Relaxed crystal structures

Cu3Au4Ga (Pmma), relaxed in r2SCAN:
{"group": "Pmma", "cell": {"a": 8.929, "b": 5.903, "c": 4.535}, "sites": [["Cu", "2a", 0, 0, 0], ["Cu", "2e", 0.25, 0, 0.4076], ["Cu", "2f", 0.25, 0.5, 0.4085], ["Au", "4h", 0, 0.2472, 0.5], ["Au", "4k", 0.25, 0.2473, 0.916], ["Ga", "2b", 0, 0.5, 0]]}

Au5Ga2 (C2/c), relaxed in r2SCAN:
{"group": "C2/c", "cell": {"a": 12.632, "b": 6.372, "c": 6.324, "beta": 94.92}, "sites": [["Au", "4e", 0, 0.0503, 0.25], ["Au", "8f", 0.1221, 0.2954, 0.9524], ["Au", "8f", 0.2223, 0.0821, 0.331], ["Ga", "8f", 0.0848, 0.3147, 0.5308]]}

Au5Ga2 (Pnma), relaxed in r2SCAN:
{"group": "Pnma", "cell": {"a": 6.184, "b": 3.73, "c": 22.345}, "sites": [["Au", "4c", 0.4544, 0.25, 0.2848], ["Au", "4c", 0.81, 0.75, 0.2994], ["Au", "4c", 0.3095, 0.25, 0.4118], ["Au", "4c", 0.3137, 0.75, 0.5065], ["Au", "4c", 0.9536, 0.75, 0.4293], ["Ga", "4c", 0.2112, 0.75, 0.3302], ["Ga", "4c", 0.7132, 0.25, 0.3784]]}

Pd5Ga2 (Pnma), no spin, relaxed in r2SCAN:
{"group": "Pnma", "cell": {"a": 5.514, "b": 4.032, "c": 18.457}, "sites": [["Pd", "4c", 0.4553, 0.25, 0.2673], ["Pd", "4c", 0.7485, 0.75, 0.3249], ["Pd", "4c", 0.0874, 0.25, 0.3828], ["Pd", "4c", 0.373, 0.75, 0.4504], ["Pd", "4c", 0.8671, 0.75, 0.4684], ["Ga", "4c", 0.2154, 0.75, 0.3126], ["Ga", "4c", 0.6228, 0.25, 0.4067]]}

Cu5Au4Ga (P-1), relaxed in r2SCAN:
{"group": "P-1", "cell": {"a": 4.607, "b": 5.384, "c": 6.245, "alpha": 76.29, "beta": 74.59, "gamma": 77.44}, "sites": [["Cu", "1a", 0, 0, 0], ["Cu", "2i", 0.2157, 0.2893, 0.6085], ["Cu", "2i", 0.4042, 0.094, 0.1927], ["Au", "2i", 0.194, 0.8024, 0.6125], ["Au", "2i", 0.3714, 0.6085, 0.2038], ["Ga", "1c", 0, 0.5, 0]]}

Cu15Au4Ga (P4/mmm), relaxed in r2SCAN:
{"group": "P4/mmm", "cell": {"a": 3.718, "c": 18.55}, "sites": [["Cu", "1a", 0, 0, 0], ["Cu", "2e", 0, 0.5, 0.5], ["Cu", "2g", 0, 0, 0.1948], ["Cu", "2g", 0, 0, 0.3985], ["Cu", "4i", 0, 0.5, 0.0946], ["Cu", "4i", 0, 0.5, 0.2976], ["Au", "2h", 0.5, 0.5, 0.197], ["Au", "2h", 0.5, 0.5, 0.3988], ["Ga", "1c", 0.5, 0.5, 0]]}

Au8Ga (I4/mmm), relaxed in r2SCAN:
{"group": "I4/mmm", "cell": {"a": 8.587, "c": 4.24}, "sites": [["Ga", "2a", 0, 0, 0], ["Au", "8h", 0.3357, 0.3357, 0], ["Au", "8i", 0.3292, 0, 0]]}
